Relaxed structures: Cu3GaAl2Se6

In Cu3GaAl2Se6, one Se atom in 12 (site 4 of 6) was replaced by P, S or As. All runs used one cell of 24 atoms, in which the atoms and the lattice relaxed.

Cu3GaAl2Se6 (C2), relaxed in r2SCAN+D3(BJ)-ATM:
{"group": "C2", "cell": {"a": 7.887, "b": 11.019, "c": 12.47, "beta": 108.44}, "sites": [["Al", "2a", 0, 0.5008, 0], ["Al", "2b", 0, 0.7506, 0.5], ["Al", "4c", 0.1665, 0.0007, 0.3334], ["Cu", "2a", 0, 0.0012, 0], ["Cu", "2b", 0, 0.2497, 0.5], ["Cu", "4c", 0.1662, 0.7512, 0.8327], ["Cu", "4c", 0.1671, 0.5004, 0.3337], ["Ga", "4c", 0.1669, 0.2508, 0.8337], ["Se", "4c", 0.0822, 0.8768, 0.1668], ["Se", "4c", 0.0829, 0.1248, 0.6661], ["Se", "4c", 0.084, 0.6255, 0.6657], ["Se", "4c", 0.0845, 0.3767, 0.1666], ["Se", "4c", 0.2487, 0.8753, 0.499], ["Se", "4c", 0.2488, 0.6251, 0.9986]]}

P substituting for Se (site 4 of 6) in Cu3GaAl2Se6 (C2), 1 in 12, relaxed in r2SCAN:
24
Lattice="-3.9533 5.517 -0.0036 -3.9351 -5.504 0.0154 3.9283 -0.0268 11.8558" pbc="T T T"
Se -5.921 -1.368 0.018
Se -1.955 -1.348 0.048
Al -3.959 0.007 0.033
Cu -3.917 -5.426 0.139
P -3.905 -4.159 1.963
Cu -2.092 -2.857 1.966
Se -3.961 1.393 1.988
Ga -1.847 2.669 1.984
Se -1.983 -1.405 3.938
Cu -3.964 -0.023 3.941
Al -0.005 0.03 3.851
Se -2.004 4.124 3.953
Al -1.996 -2.774 5.912
Se -0.018 1.34 5.909
Se -3.966 1.37 5.935
Cu -1.975 2.76 5.919
Se -1.992 -1.399 7.894
Al -3.954 -0.007 7.903
Cu -0.006 -0.007 7.905
Se -1.993 4.12 7.905
Se -0.011 -4.176 9.902
Cu -1.963 -2.764 9.901
Se 0.001 1.346 9.895
Ga -1.98 2.745 9.907

P substituting for Se (site 4 of 6) in Cu3GaAl2Se6 (C2), 1 in 12, relaxed in PBEsol:
24
Lattice="-3.9226 5.5048 -0.0032 -3.9076 -5.494 0.0118 3.904 -0.0216 11.7756" pbc="T T T"
Al -3.934 0.005 0.034
Cu -3.893 -5.431 0.119
Se -1.924 -1.349 0.065
P -3.849 -4.148 1.92
Cu -2.056 -2.836 1.957
Se -3.945 1.393 1.995
Ga -1.826 2.661 1.971
Al -0.001 0.041 3.82
Se -1.983 -1.394 3.891
Cu -3.934 -0.021 3.914
Se -1.97 4.115 3.942
Al -1.98 -2.764 5.87
Se -0.033 1.339 5.888
Se -3.913 1.369 5.871
Cu -1.957 2.754 5.879
Al -3.926 -0.005 7.847
Se -1.997 4.112 7.833
Se -1.956 -1.394 7.861
Cu -0.007 -0.005 7.854
Cu -1.95 -2.756 9.831
Se 0.019 1.347 9.81
Ga -1.968 2.74 9.842
Se -0.032 -4.166 9.853
Se -1.997 -1.394 11.777

P substituting for Se (site 4 of 6) in Cu3GaAl2Se6 (C2), 1 in 12, relaxed in r2SCAN+D3(BJ)-ATM:
24
Lattice="-3.937 5.4961 -0.0034 -3.9179 -5.4825 0.0162 3.91 -0.0278 11.8047" pbc="T T T"
Se -5.898 -1.362 0.018
Se -1.944 -1.342 0.05
Al -3.942 0.008 0.035
Cu -3.899 -5.405 0.135
P -3.887 -4.141 1.954
Cu -2.079 -2.843 1.956
Se -3.946 1.39 1.982
Ga -1.84 2.661 1.976
Al -0.007 0.03 3.835
Se -1.978 -1.4 3.919
Cu -3.946 -0.021 3.925
Se -1.996 4.108 3.938
Al -1.989 -2.765 5.886
Se -0.022 1.333 5.885
Se -3.949 1.365 5.909
Cu -1.968 2.748 5.894
Se -1.983 -1.395 7.863
Al -3.938 -0.008 7.87
Cu -0.008 -0.009 7.872
Se -1.988 4.103 7.87
Se -0.014 -4.161 9.862
Cu -1.955 -2.753 9.859
Se 0.001 1.34 9.852
Ga -1.973 2.734 9.866

S substituting for Se (site 4 of 6) in Cu3GaAl2Se6 (C2), 1 in 12, relaxed in r2SCAN:
24
Lattice="-3.9391 5.5022 0.0067 -3.9465 -5.5074 -0.0029 3.9391 0.0129 11.825" pbc="T T T"
Se -5.915 -1.379 0
Se -1.965 -1.386 0.043
Al -3.935 -0.019 0.002
Cu 0.005 0.048 0.141
S -3.981 -4.147 2.001
Cu -2.098 -2.864 1.966
Se -3.955 1.361 1.966
Ga -1.936 2.712 1.968
Se -1.952 -1.385 3.911
Cu -3.933 -0.003 3.948
Al 0.001 0.026 3.859
Se -1.969 4.143 3.926
Al -1.968 -2.743 5.89
Se -3.943 1.377 5.935
Se 0.012 1.381 5.851
Cu -1.968 2.774 5.905
Cu 0.001 0.014 7.849
Se -1.977 -1.378 7.866
Al -3.941 0.003 7.907
Se -1.965 4.139 7.883
Se 0.017 1.361 9.848
Se -0.002 -4.152 9.896
Cu -1.962 -2.757 9.854
Ga -1.963 2.756 9.875

S substituting for Se (site 4 of 6) in Cu3GaAl2Se6 (C2), 1 in 12, relaxed in PBEsol:
24
Lattice="-3.9113 5.4928 0.0058 -3.9183 -5.4979 -0.0037 3.9136 0.0127 11.7421" pbc="T T T"
Al -3.908 -0.018 0
Se -1.932 -1.385 0.062
Cu 0.002 0.045 0.143
S -3.934 -4.137 1.965
Cu -2.082 -2.858 1.953
Se -3.947 1.361 1.97
Ga -1.922 2.707 1.952
Al 0.005 0.026 3.827
Se -1.955 -1.384 3.862
Cu -3.901 -0.003 3.92
Se -1.933 4.135 3.915
Al -1.953 -2.739 5.848
Se -0.007 1.377 5.827
Se -3.893 1.373 5.874
Cu -1.952 2.768 5.863
Se -1.941 -1.375 7.83
Cu 0.001 0.015 7.792
Se -1.97 4.131 7.809
Al -3.913 0.004 7.854
Cu -1.946 -2.752 9.785
Se 0.036 1.36 9.757
Ga -1.948 2.752 9.805
Se -0.018 -4.144 9.85
Se -1.982 -1.363 11.724

S substituting for Se (site 4 of 6) in Cu3GaAl2Se6 (C2), 1 in 12, relaxed in r2SCAN+D3(BJ)-ATM:
24
Lattice="-3.9223 5.4817 0.0066 -3.9297 -5.487 -0.003 3.9224 0.0129 11.7751" pbc="T T T"
Se -1.954 -1.381 0.045
Al -3.918 -0.019 0.002
Cu 0.004 0.047 0.141
S -3.964 -4.131 1.991
Cu -2.089 -2.853 1.958
Se -3.94 1.357 1.959
Ga -1.928 2.702 1.96
Al 0.001 0.026 3.842
Se -1.945 -1.381 3.892
Cu -3.914 -0.003 3.932
Se -1.959 4.128 3.911
Se 0.01 1.376 5.827
Al -1.96 -2.734 5.865
Se -3.924 1.371 5.909
Cu -1.959 2.763 5.88
Se -1.967 -1.373 7.834
Cu 0 0.015 7.815
Se -1.958 4.124 7.849
Al -3.924 0.003 7.875
Cu -1.953 -2.746 9.812
Se 0.018 1.356 9.804
Ga -1.955 2.746 9.833
Se -0.003 -4.136 9.857
Se -1.969 -1.36 11.774

As substituting for Se (site 4 of 6) in Cu3GaAl2Se6 (C2), 1 in 12, relaxed in r2SCAN:
24
Lattice="-3.9623 5.5493 -0.0082 -3.9347 -5.5295 0.0151 3.94 -0.0349 11.9031" pbc="T T T"
Cu -3.924 -5.502 0.024
Se -1.969 -1.351 0.028
Al -3.972 0.019 0.026
As -3.876 -4.192 1.947
Cu -1.989 -2.794 1.979
Se -3.963 1.388 2
Ga -1.879 2.724 1.996
Al -0.001 0.012 3.933
Se -1.988 -1.409 3.983
Cu -3.974 -0.022 3.96
Se -2.01 4.138 3.992
Al -1.994 -2.794 5.951
Se -0.017 1.345 5.967
Se -3.974 1.377 5.952
Cu -1.978 2.763 5.954
Se -1.994 -1.405 7.926
Al -3.958 -0.011 7.914
Se -1.998 4.139 7.934
Cu -0.001 -0.018 7.957
Se -0.013 -4.195 9.904
Cu -1.964 -2.78 9.929
Se -0.002 1.352 9.939
Ga -1.986 2.753 9.932
Se -1.985 -1.408 11.903

As substituting for Se (site 4 of 6) in Cu3GaAl2Se6 (C2), 1 in 12, relaxed in PBEsol:
24
Lattice="-3.9307 5.5409 -0.0086 -3.9059 -5.5231 0.012 3.9149 -0.0312 11.8216" pbc="T T T"
Se -1.937 -1.353 0.045
Al -3.944 0.017 0.027
As -3.818 -4.187 1.902
Cu -1.956 -2.775 1.972
Se -3.946 1.387 2.008
Ga -1.856 2.718 1.983
Se -1.989 -1.399 3.936
Cu -3.944 -0.021 3.933
Al 0.003 0.021 3.903
Se -1.975 4.131 3.981
Al -1.977 -2.788 5.908
Se -0.033 1.344 5.948
Se -3.92 1.377 5.886
Cu -1.959 2.759 5.916
Se -1.958 -1.402 7.891
Al -3.929 -0.01 7.855
Cu -0.001 -0.016 7.904
Se -2.001 4.132 7.862
Se -0.034 -4.187 9.851
Cu -1.952 -2.776 9.855
Se 0.016 1.353 9.852
Ga -1.973 2.75 9.865
Se -1.986 -1.411 11.803
Cu -3.911 0.001 11.814

As substituting for Se (site 4 of 6) in Cu3GaAl2Se6 (C2), 1 in 12, relaxed in r2SCAN+D3(BJ)-ATM:
24
Lattice="-3.9453 5.5287 -0.008 -3.917 -5.5084 0.0152 3.9221 -0.0351 11.8524" pbc="T T T"
Cu -3.906 -5.481 0.02
Se -1.959 -1.345 0.029
Al -3.954 0.019 0.027
As -3.857 -4.175 1.937
Cu -1.976 -2.78 1.97
Se -3.946 1.384 1.994
Ga -1.87 2.715 1.988
Cu -3.957 -0.021 3.944
Al -0.003 0.013 3.916
Se -1.982 -1.403 3.964
Se -2.002 4.123 3.977
Al -1.986 -2.784 5.925
Se -0.02 1.339 5.944
Se -3.956 1.372 5.925
Cu -1.97 2.752 5.93
Se -1.984 -1.401 7.894
Al -3.941 -0.011 7.88
Cu -0.002 -0.019 7.924
Se -1.992 4.122 7.899
Se -0.014 -4.179 9.863
Cu -1.956 -2.77 9.886
Se -0.002 1.347 9.896
Ga -1.978 2.743 9.89
Se -1.979 -1.403 11.851
